Relaxed structures from a DFT study of the etch step (*Si)SiI3 + HF(g) + H2O(g) → *SiH + H2O(g) + SiI3F(g) (HF breaking the last Si-Si back bond, with H2O as the proton's relay) on Si(111), with one H on each top Si atom

They can include metastable forms, forms that only their symmetry keeps from distorting, and reference structures, such as a clean host or a free molecule. Many lattices were held, and may come from another functional. Learned potentials proposed many of the starting structures, and made any amorphous part.

A slab (1 F, 20 H, 3 I, 1 O and 55 Si atoms), relaxed in r2SCAN+rVV10 with the first 27 atoms held:
80
Lattice="11.531 0 0 -5.7655 9.9861 0 0 0 27.5" pbc="T T F"
H 1.922 1.11 6
H 5.765 1.11 6
H 9.609 1.11 6
H 0 4.438 6
H 3.844 4.438 6
H 7.687 4.438 6
H -1.922 7.767 6
H 1.922 7.767 6
H 5.766 7.767 6
Si 1.922 1.11 7.496
Si 5.765 1.11 7.496
Si 9.609 1.11 7.496
Si 0 4.438 7.496
Si 3.844 4.438 7.496
Si 7.687 4.438 7.496
Si -1.922 7.767 7.496
Si 1.922 7.767 7.496
Si 5.766 7.767 7.496
Si 0 0 8.28
Si 3.844 0 8.28
Si 7.687 0 8.28
Si -1.922 3.329 8.28
Si 1.922 3.329 8.28
Si 5.766 3.329 8.28
Si -3.844 6.657 8.28
Si 0 6.657 8.28
Si 3.844 6.657 8.28
Si 3.842 0.017 10.628
Si 7.687 0.006 10.62
Si 1.935 3.331 10.641
Si 5.759 3.331 10.647
Si 9.604 3.325 10.619
Si 0.022 6.645 10.615
Si 3.847 6.646 10.64
Si 7.672 6.65 10.628
Si -5.761 9.984 10.614
Si 0.001 2.217 11.382
Si 7.685 2.221 11.427
Si -1.914 5.555 11.354
Si -3.838 8.873 11.388
Si -0.003 8.867 11.356
Si 3.846 8.878 11.382
Si 3.847 2.228 11.481
Si 1.934 5.54 11.463
Si 5.757 5.54 11.477
Si 0.002 2.218 13.717
Si -1.916 5.561 13.673
Si -3.835 8.872 13.725
Si -0.008 8.868 13.675
Si 3.845 8.878 13.717
Si 7.675 2.225 13.785
Si 1.921 5.55 13.847
Si 3.845 2.22 13.872
Si 5.761 5.551 13.865
Si 5.777 1.048 14.533
Si 1.891 1.087 14.516
Si 9.616 1.108 14.474
Si -0.042 4.425 14.489
Si 7.742 4.463 14.518
Si -1.91 7.76 14.475
Si 1.912 7.812 14.489
Si 5.769 7.808 14.514
Si 3.832 4.446 14.697
H 5.824 0.791 15.998
H 1.779 1.024 16
H 9.661 1.081 15.981
H -0.179 4.352 15.972
H 7.977 4.567 15.985
H -1.891 7.744 15.971
H 5.767 7.93 15.999
H 1.908 7.969 15.97
F 5.998 3.179 16.385
H 6.708 2.847 16.982
Si 3.726 4.506 17.125
H 8.501 1.917 17.22
O 7.845 2.342 17.795
I 1.719 5.698 17.971
I 3.523 2.304 18.226
H 8.299 3.089 18.203
I 5.557 5.768 18.229

A slab (1 F, 20 H, 3 I, 1 O and 55 Si atoms), relaxed in r2SCAN+rVV10 with the first 27 atoms held:
80
Lattice="11.531 0 0 -5.7655 9.9861 0 0 0 27.5" pbc="T T F"
H 1.922 1.11 6
H 5.765 1.11 6
H 9.609 1.11 6
H 0 4.438 6
H 3.844 4.438 6
H 7.687 4.438 6
H -1.922 7.767 6
H 1.922 7.767 6
H 5.766 7.767 6
Si 1.922 1.11 7.496
Si 5.765 1.11 7.496
Si 9.609 1.11 7.496
Si 0 4.438 7.496
Si 3.844 4.438 7.496
Si 7.687 4.438 7.496
Si -1.922 7.767 7.496
Si 1.922 7.767 7.496
Si 5.766 7.767 7.496
Si 0 0 8.28
Si 3.844 0 8.28
Si 7.687 0 8.28
Si -1.922 3.329 8.28
Si 1.922 3.329 8.28
Si 5.766 3.329 8.28
Si -3.844 6.657 8.28
Si 0 6.657 8.28
Si 3.844 6.657 8.28
Si 3.827 0.019 10.608
Si 11.525 0.004 10.628
Si -1.916 3.326 10.626
Si 1.927 3.342 10.643
Si 5.759 3.336 10.635
Si 0.019 6.633 10.621
Si 7.682 6.65 10.628
Si 3.845 6.657 10.645
Si 1.93 9.98 10.619
Si -0.019 8.869 11.306
Si 0.007 2.222 11.424
Si 3.843 2.228 11.438
Si 7.687 2.214 11.39
Si -1.916 5.548 11.395
Si -3.844 8.875 11.38
Si 3.848 8.877 11.439
Si 1.942 5.548 11.488
Si 5.762 5.548 11.451
Si -0.028 8.849 13.607
Si 7.688 2.212 13.734
Si -1.905 5.547 13.735
Si -3.843 8.875 13.711
Si 0.025 2.233 13.781
Si 3.84 2.249 13.803
Si 5.758 5.55 13.821
Si 3.844 8.869 13.805
Si 1.949 5.564 13.882
Si 5.761 1.046 14.407
Si 1.934 1.083 14.524
Si 9.619 1.123 14.502
Si 7.712 4.432 14.492
Si -1.922 7.773 14.47
Si 1.858 7.829 14.502
Si 5.797 7.784 14.548
Si -0.003 4.448 14.559
Si 3.87 4.441 14.697
H 5.808 0.789 15.888
H 1.92 1.012 16.012
H 9.591 1.169 16.016
H -0.09 4.437 16.05
H 7.789 4.395 15.984
H -1.869 7.817 15.964
H 5.906 7.847 16.031
H 1.618 8.047 15.951
H 6.629 1.601 16.931
F 4.882 2.712 16.861
H 8.199 1.87 17.016
Si 4.117 4.19 17.082
O 7.373 1.852 17.546
I 3.43 6.679 17.638
H 7.128 2.822 17.937
I 2.213 3.18 18.327
I 6.282 4.658 18.611

A slab (1 F, 20 H, 3 I, 1 O and 55 Si atoms), relaxed in r2SCAN+rVV10 with the first 27 atoms held:
80
Lattice="11.531 0 0 -5.7655 9.9861 0 0 0 27.5" pbc="T T F"
H 1.922 1.11 6
H 5.765 1.11 6
H 9.609 1.11 6
H 0 4.438 6
H 3.844 4.438 6
H 7.687 4.438 6
H -1.922 7.767 6
H 1.922 7.767 6
H 5.766 7.767 6
Si 1.922 1.11 7.496
Si 5.765 1.11 7.496
Si 9.609 1.11 7.496
Si 0 4.438 7.496
Si 3.844 4.438 7.496
Si 7.687 4.438 7.496
Si -1.922 7.767 7.496
Si 1.922 7.767 7.496
Si 5.766 7.767 7.496
Si 0 0 8.28
Si 3.844 0 8.28
Si 7.687 0 8.28
Si -1.922 3.329 8.28
Si 1.922 3.329 8.28
Si 5.766 3.329 8.28
Si -3.844 6.657 8.28
Si 0 6.657 8.28
Si 3.844 6.657 8.28
Si 0.002 0.004 10.626
Si 3.843 0.002 10.627
Si 7.688 0.001 10.627
Si -1.92 3.328 10.629
Si 1.923 3.33 10.631
Si 5.765 3.328 10.63
Si 0.002 6.655 10.628
Si 3.845 6.657 10.628
Si 7.687 6.656 10.623
Si 0.002 2.22 11.423
Si 3.844 2.219 11.422
Si 7.688 2.22 11.415
Si -1.923 5.548 11.407
Si 1.926 5.549 11.421
Si 5.768 5.547 11.413
Si -3.843 8.873 11.405
Si 0 8.876 11.404
Si 3.848 8.878 11.405
Si 0.004 2.22 13.779
Si 3.838 2.223 13.778
Si 7.692 2.224 13.767
Si -1.926 5.546 13.753
Si 5.769 5.545 13.761
Si 1.927 5.551 13.774
Si -3.843 8.868 13.75
Si -0.001 8.872 13.751
Si 3.852 8.879 13.751
Si 1.923 1.091 14.527
Si 5.767 1.104 14.505
Si 9.61 1.106 14.526
Si -0.004 4.447 14.52
Si 3.851 4.445 14.538
Si 7.69 4.441 14.534
Si -1.921 7.763 14.518
Si 1.929 7.779 14.51
Si 5.767 7.764 14.519
H 1.926 1.037 16.019
H 5.774 1.067 16.006
H 9.6 1.088 16.021
H 7.693 4.442 16.028
H -0.041 4.477 16.012
H 3.882 4.463 16.029
H -1.919 7.766 16.014
H 1.933 7.814 16.003
H 5.763 7.768 16.014
H 5.607 2.54 17.293
F 1.953 3.2 17.438
O 5.753 3.171 18.007
H 4.971 3.08 18.565
I 1.429 6.163 18.712
Si 1.306 3.75 18.781
I -0.976 2.965 18.894
I 2.679 2.847 20.574

A slab (1 F, 20 H, 3 I, 1 O and 55 Si atoms), relaxed in r2SCAN+rVV10 with the first 27 atoms held:
80
Lattice="11.531 0 0 -5.7655 9.9861 0 0 0 27.5" pbc="T T F"
H 1.922 1.11 6
H 5.765 1.11 6
H 9.609 1.11 6
H 0 4.438 6
H 3.844 4.438 6
H 7.687 4.438 6
H -1.922 7.767 6
H 1.922 7.767 6
H 5.766 7.767 6
Si 1.922 1.11 7.496
Si 5.765 1.11 7.496
Si 9.609 1.11 7.496
Si 0 4.438 7.496
Si 3.844 4.438 7.496
Si 7.687 4.438 7.496
Si -1.922 7.767 7.496
Si 1.922 7.767 7.496
Si 5.766 7.767 7.496
Si 0 0 8.28
Si 3.844 0 8.28
Si 7.687 0 8.28
Si -1.922 3.329 8.28
Si 1.922 3.329 8.28
Si 5.766 3.329 8.28
Si -3.844 6.657 8.28
Si 0 6.657 8.28
Si 3.844 6.657 8.28
Si 0.003 0.002 10.617
Si 3.843 0.011 10.631
Si 7.685 0 10.618
Si -1.92 3.331 10.621
Si 1.926 3.33 10.639
Si 5.76 3.33 10.639
Si 0.008 6.65 10.629
Si 3.845 6.65 10.629
Si 7.68 6.651 10.63
Si -0.002 2.218 11.404
Si 7.691 2.218 11.397
Si 1.934 5.545 11.445
Si 5.757 5.544 11.448
Si -1.921 5.551 11.402
Si -3.84 8.874 11.392
Si -0.003 8.872 11.389
Si 3.846 8.876 11.377
Si 3.844 2.227 11.459
Si -0.009 2.22 13.746
Si 7.705 2.217 13.738
Si -1.916 5.549 13.743
Si -3.837 8.873 13.73
Si -0.004 8.867 13.727
Si 3.846 8.885 13.707
Si 3.837 2.216 13.843
Si 1.916 5.553 13.817
Si 5.771 5.551 13.823
Si 1.887 1.089 14.52
Si 5.798 1.09 14.494
Si 9.614 1.096 14.509
Si -0.016 4.427 14.525
Si 7.713 4.426 14.515
Si -1.922 7.765 14.511
Si 1.932 7.801 14.501
Si 5.762 7.801 14.502
Si 3.841 4.448 14.631
H 1.796 1.029 16.005
H 5.881 1.014 15.987
H 9.604 1.03 15.999
H -0.048 4.406 16.006
H 7.763 4.396 15.999
H -1.918 7.775 16.006
H 1.941 7.91 15.987
H 5.75 7.906 15.989
Si 3.811 4.459 17.046
F -1.749 3.314 17.303
H 7.137 1.739 17.357
H 8.971 2.886 17.584
I 3.823 2.194 18.039
O 7.603 2.236 18.042
I 1.876 5.574 18.058
I 5.79 5.56 18.062
H 6.982 2.932 18.302

A slab (1 F, 20 H, 3 I, 1 O and 55 Si atoms), relaxed in r2SCAN+rVV10 with the first 27 atoms held:
80
Lattice="11.531 0 0 -5.7655 9.9861 0 0 0 27.5" pbc="T T F"
H 1.922 1.11 6
H 5.765 1.11 6
H 9.609 1.11 6
H 0 4.438 6
H 3.844 4.438 6
H 7.687 4.438 6
H -1.922 7.767 6
H 1.922 7.767 6
H 5.766 7.767 6
Si 1.922 1.11 7.496
Si 5.765 1.11 7.496
Si 9.609 1.11 7.496
Si 0 4.438 7.496
Si 3.844 4.438 7.496
Si 7.687 4.438 7.496
Si -1.922 7.767 7.496
Si 1.922 7.767 7.496
Si 5.766 7.767 7.496
Si 0 0 8.28
Si 3.844 0 8.28
Si 7.687 0 8.28
Si -1.922 3.329 8.28
Si 1.922 3.329 8.28
Si 5.766 3.329 8.28
Si -3.844 6.657 8.28
Si 0 6.657 8.28
Si 3.844 6.657 8.28
Si 3.844 0.009 10.63
Si -1.923 3.331 10.617
Si 1.927 3.332 10.633
Si 5.761 3.331 10.638
Si 0.012 6.655 10.63
Si 3.845 6.651 10.637
Si 7.679 6.651 10.63
Si -5.765 9.984 10.617
Si 1.92 9.983 10.619
Si -0.001 2.218 11.385
Si 3.842 2.228 11.449
Si 7.69 2.216 11.393
Si -1.918 5.553 11.389
Si -3.841 8.873 11.393
Si -0.003 8.876 11.4
Si 3.845 8.878 11.396
Si 1.931 5.542 11.451
Si 5.759 5.542 11.456
Si -0.011 2.212 13.72
Si 7.698 2.207 13.731
Si -1.914 5.555 13.727
Si -3.839 8.869 13.732
Si -0.001 8.875 13.741
Si 3.841 8.883 13.735
Si 3.842 2.21 13.824
Si 5.773 5.549 13.836
Si 1.915 5.555 13.827
Si 1.888 1.092 14.503
Si 5.793 1.098 14.514
Si 9.615 1.106 14.512
Si -0.024 4.416 14.51
Si 7.725 4.417 14.498
Si -1.919 7.767 14.51
Si 1.925 7.799 14.523
Si 5.764 7.8 14.516
Si 3.84 4.434 14.625
H 1.791 1.044 15.989
H 5.86 1.07 15.999
H 9.635 1.119 16.003
H -0.11 4.361 15.997
H 7.832 4.369 15.983
H -1.926 7.759 16.006
H 1.931 7.883 16.004
H 5.764 7.899 16.003
Si 3.819 4.426 17.038
F 1.811 9.874 17.584
H 7.669 0.82 17.77
H 7.216 2.994 17.827
I 3.811 2.174 18.049
I 5.83 5.496 18.041
O 7.884 2.367 18.139
I 1.935 5.626 18.053
H 7.903 2.49 19.094

A slab (1 F, 20 H, 3 I, 1 O and 55 Si atoms), relaxed in r2SCAN+rVV10 with the first 27 atoms held:
80
Lattice="11.531 0 0 -5.7655 9.9861 0 0 0 27.5" pbc="T T F"
H 1.922 1.11 6
H 5.765 1.11 6
H 9.609 1.11 6
H 0 4.438 6
H 3.844 4.438 6
H 7.687 4.438 6
H -1.922 7.767 6
H 1.922 7.767 6
H 5.766 7.767 6
Si 1.922 1.11 7.496
Si 5.765 1.11 7.496
Si 9.609 1.11 7.496
Si 0 4.438 7.496
Si 3.844 4.438 7.496
Si 7.687 4.438 7.496
Si -1.922 7.767 7.496
Si 1.922 7.767 7.496
Si 5.766 7.767 7.496
Si 0 0 8.28
Si 3.844 0 8.28
Si 7.687 0 8.28
Si -1.922 3.329 8.28
Si 1.922 3.329 8.28
Si 5.766 3.329 8.28
Si -3.844 6.657 8.28
Si 0 6.657 8.28
Si 3.844 6.657 8.28
Si 3.844 0.014 10.619
Si 7.691 0.003 10.625
Si 11.523 0.003 10.623
Si 1.923 3.33 10.637
Si 5.764 3.329 10.638
Si 9.609 3.326 10.628
Si 0.011 6.649 10.622
Si 7.679 6.647 10.622
Si 3.844 6.656 10.637
Si 0 2.218 11.421
Si 3.843 2.229 11.445
Si 7.688 2.218 11.423
Si 1.933 5.543 11.443
Si 5.757 5.543 11.445
Si -1.919 5.552 11.386
Si -3.842 8.874 11.358
Si -0.004 8.874 11.367
Si 3.843 8.876 11.424
Si -1.917 5.56 13.719
Si -3.828 8.872 13.681
Si -0.014 8.872 13.692
Si 0 2.222 13.773
Si 3.842 2.21 13.82
Si 7.688 2.217 13.777
Si 5.774 5.543 13.819
Si 1.911 5.55 13.814
Si 3.836 8.88 13.78
Si 1.909 1.07 14.507
Si 5.776 1.072 14.514
Si 9.612 1.112 14.538
Si -0.03 4.444 14.525
Si 7.726 4.442 14.517
Si -1.923 7.773 14.483
Si 1.887 7.791 14.512
Si 5.795 7.793 14.488
Si 3.838 4.439 14.613
H 1.899 0.934 15.991
H 5.787 0.95 15.998
H 9.613 1.111 16.034
H -0.11 4.477 16.004
H 7.818 4.477 15.999
H -1.933 7.815 15.975
H 1.779 7.866 15.994
H 5.893 7.881 15.979
Si 3.811 4.434 16.999
H 7.191 7.192 17.342
F -1.741 5.53 17.508
H -2.559 5.982 17.716
I 1.871 3.304 17.978
I 5.801 3.345 17.992
I 3.806 6.706 17.973
O 7.588 6.685 18.062
H 6.92 6.023 18.289

A slab (1 F, 20 H, 3 I, 1 O and 55 Si atoms), relaxed in r2SCAN+rVV10 with the first 27 atoms held:
80
Lattice="11.531 0 0 -5.7655 9.9861 0 0 0 27.5" pbc="T T F"
H 1.922 1.11 6
H 5.765 1.11 6
H 9.609 1.11 6
H 0 4.438 6
H 3.844 4.438 6
H 7.687 4.438 6
H -1.922 7.767 6
H 1.922 7.767 6
H 5.766 7.767 6
Si 1.922 1.11 7.496
Si 5.765 1.11 7.496
Si 9.609 1.11 7.496
Si 0 4.438 7.496
Si 3.844 4.438 7.496
Si 7.687 4.438 7.496
Si -1.922 7.767 7.496
Si 1.922 7.767 7.496
Si 5.766 7.767 7.496
Si 0 0 8.28
Si 3.844 0 8.28
Si 7.687 0 8.28
Si -1.922 3.329 8.28
Si 1.922 3.329 8.28
Si 5.766 3.329 8.28
Si -3.844 6.657 8.28
Si 0 6.657 8.28
Si 3.844 6.657 8.28
Si 3.847 0.011 10.629
Si 7.685 0.004 10.62
Si 1.933 3.331 10.636
Si 5.766 3.33 10.64
Si 9.606 3.327 10.62
Si 0.015 6.649 10.627
Si 3.844 6.652 10.634
Si 7.679 6.654 10.629
Si -5.763 9.984 10.616
Si 0.002 2.219 11.382
Si 7.691 2.218 11.418
Si 5.758 5.545 11.449
Si -1.918 5.551 11.382
Si -3.837 8.877 11.392
Si -0.001 8.87 11.387
Si 3.843 8.879 11.387
Si 3.849 2.228 11.456
Si 1.935 5.541 11.457
Si -0.002 2.205 13.716
Si -1.926 5.555 13.717
Si -3.835 8.878 13.731
Si 0 8.872 13.722
Si 3.845 8.888 13.722
Si 3.855 2.211 13.833
Si 7.695 2.211 13.767
Si 1.93 5.552 13.839
Si 5.768 5.557 13.823
Si 1.901 1.098 14.513
Si 5.793 1.079 14.529
Si 9.622 1.106 14.512
Si -0.027 4.417 14.48
Si 7.712 4.432 14.506
Si -1.916 7.766 14.498
Si 1.927 7.803 14.515
Si 5.765 7.807 14.504
Si 3.856 4.434 14.644
H 5.846 0.986 16.007
H 1.803 1.055 15.999
H 9.677 1.086 16.002
H -0.113 4.36 15.972
H 7.792 4.445 15.989
H -1.915 7.754 15.995
H 1.93 7.91 16
H 5.76 7.917 15.988
Si 3.872 4.423 17.059
F 7.619 2.141 17.36
H -1.327 3.837 17.407
H 8.34 2.703 17.638
I 1.884 5.514 18.043
I 3.934 2.187 18.056
O -2.027 3.731 18.066
H -2.433 4.602 18.143
I 5.775 5.643 18.062
